Relaxed surfaces of PdAl2 (Fm-3m)

Miller indices refer to the conventional cell with roughly a = 5.9 Å. A slab's termination, or an adsorbate's site, needn't be the most stable one. Unless it was free, the lattice is the bulk crystal's, which may come from another functional.

A (111) slab (10 Al and 5 Pd atoms), relaxed in r2SCAN:
15
Lattice="4.1734 0 0 -2.0867 3.6142 0 0 0 29.6139" pbc="T T F"
Al 2.087 1.205 7.488
Pd 0 0 8.048
Al 0 2.409 8.84
Al 0 0 10.568
Pd 0 2.409 11.385
Al 2.087 1.205 12.265
Al 0 2.409 13.95
Pd 2.087 1.205 14.807
Al 0 0 15.664
Al 2.087 1.205 17.349
Pd 0 0 18.229
Al 0 2.409 19.046
Al 0 0 20.773
Pd 0 2.409 21.566
Al 2.087 1.205 22.126

A (211) slab (40 Al and 20 Pd atoms), relaxed in r2SCAN:
60
Lattice="8.3467 0 0 0 10.2226 0 0 0 25.1227" pbc="T T F"
Pd 2.07 0.737 7.262
Pd 6.244 0.737 7.262
Al 2.07 8.276 7.621
Al 6.244 8.276 7.621
Al 4.157 2.21 7.823
Al 8.33 2.21 7.823
Al 4.157 9.768 8
Al 8.33 9.768 8
Al 4.157 4.783 8.502
Al 8.33 4.783 8.502
Pd 4.157 7.284 8.548
Pd 8.33 7.284 8.548
Pd 2.07 3.398 9.065
Pd 6.244 3.398 9.065
Al 2.07 6.158 9.538
Al 6.244 6.158 9.538
Al 2.07 0.871 9.667
Al 6.244 0.871 9.667
Al 4.157 2.545 10.595
Al 8.33 2.545 10.595
Pd 4.157 10.072 10.631
Pd 8.33 10.072 10.631
Al 4.157 7.569 11.013
Al 8.33 7.569 11.013
Al 2.07 4.225 11.553
Al 6.244 4.225 11.553
Al 2.07 9.339 12.004
Al 6.244 9.339 12.004
Pd 2.07 6.709 12.087
Pd 6.244 6.709 12.087
Pd 4.157 3.499 12.897
Pd 8.33 3.499 12.897
Al 4.157 0.869 12.98
Al 8.33 0.869 12.98
Al 4.157 5.983 13.431
Al 8.33 5.983 13.431
Al 2.07 2.64 13.971
Al 6.244 2.64 13.971
Pd 2.07 0.137 14.353
Pd 6.244 0.137 14.353
Al 2.07 7.663 14.39
Al 6.244 7.663 14.39
Al 4.157 9.338 15.317
Al 8.33 9.338 15.317
Al 4.157 4.05 15.446
Al 8.33 4.05 15.446
Pd 4.157 6.811 15.92
Pd 8.33 6.811 15.92
Pd 2.07 2.924 16.436
Pd 6.244 2.924 16.436
Al 2.07 5.426 16.482
Al 6.244 5.426 16.482
Al 2.07 0.441 16.984
Al 6.244 0.441 16.984
Al 2.07 7.998 17.161
Al 6.244 7.998 17.161
Al 4.157 1.932 17.363
Al 8.33 1.932 17.363
Pd 4.157 9.472 17.723
Pd 8.33 9.472 17.723

A (311) slab (36 Al and 18 Pd atoms), relaxed in r2SCAN with the first 26 atoms held:
54
Lattice="7.2285 0 0 2.4095 7.9914 0 0 0 30.2957" pbc="T T F"
Al 4.819 0.726 11.589
Al 6.024 4.722 11.589
Al 7.228 2.179 12.479
Al 8.433 6.175 12.479
Pd 4.819 2.906 12.923
Pd 6.024 6.902 12.923
Al 2.409 3.632 13.368
Al 3.614 7.628 13.368
Al 3.614 1.09 14.258
Al 4.819 5.085 14.258
Pd 1.205 1.816 14.703
Pd 2.409 5.812 14.703
Al 6.024 2.543 15.148
Al 7.228 6.538 15.148
Al 0 0 16.038
Al 1.205 3.996 16.038
Pd 4.819 0.726 16.483
Pd 6.024 4.722 16.483
Al 2.409 1.453 16.927
Al 3.614 5.449 16.927
Al 4.819 2.906 17.817
Al 6.024 6.902 17.817
Pd 2.409 3.632 18.262
Pd 3.614 7.628 18.262
Al 6.024 0.363 18.707
Al 7.228 4.359 18.707
Pd 7.579 2.219 7.774
Pd 8.618 5.967 7.791
Al 5.187 2.753 8.21
Al 2.584 3.588 8.24
Al 6.329 6.838 8.368
Al 6.172 0.324 8.861
Al 7.228 4.335 8.98
Pd 4.798 5.027 9.235
Pd 3.624 1.141 9.27
Al 2.487 5.835 9.949
Al 1.269 1.747 9.968
Al 4.834 7.246 10.686
Al 3.662 3.262 10.785
Pd 1.225 3.986 11.155
Pd 2.409 7.989 11.185
Al 1.137 1.84 19.446
Al 2.394 5.815 19.393
Pd 5.992 2.549 19.982
Pd 7.409 6.498 20.399
Al 3.578 3.233 20.502
Al 4.914 7.289 20.526
Al 5.744 4.749 21.343
Al 4.569 0.872 21.425
Al 8.372 4.14 21.433
Al 9.536 7.923 21.375
Pd 3.338 5.542 21.608
Pd 1.993 1.573 21.701
Al 6.765 2.312 22.508

A (110) slab (16 Al and 8 Pd atoms), relaxed in r2SCAN:
24
Lattice="4.1734 0 0 0 5.902 0 0 0 28.8868" pbc="T T F"
Pd 0 0 7.171
Al 2.087 1.409 7.251
Al 2.087 4.493 7.251
Al 0 1.459 9.239
Pd 2.087 2.951 9.211
Al 0 4.443 9.239
Pd 0 0 11.327
Al 2.087 1.472 11.307
Al 2.087 4.43 11.307
Al 0 1.479 13.409
Pd 2.087 2.951 13.392
Al 0 4.424 13.409
Pd 0 0 15.495
Al 2.087 1.472 15.478
Al 2.087 4.43 15.478
Al 0 1.479 17.579
Pd 2.087 2.951 17.559
Al 0 4.423 17.579
Al 2.087 1.492 19.648
Al 2.087 4.41 19.648
Pd 0 0 19.675
Al 0 1.542 21.635
Al 0 4.36 21.635
Pd 2.087 2.951 21.715
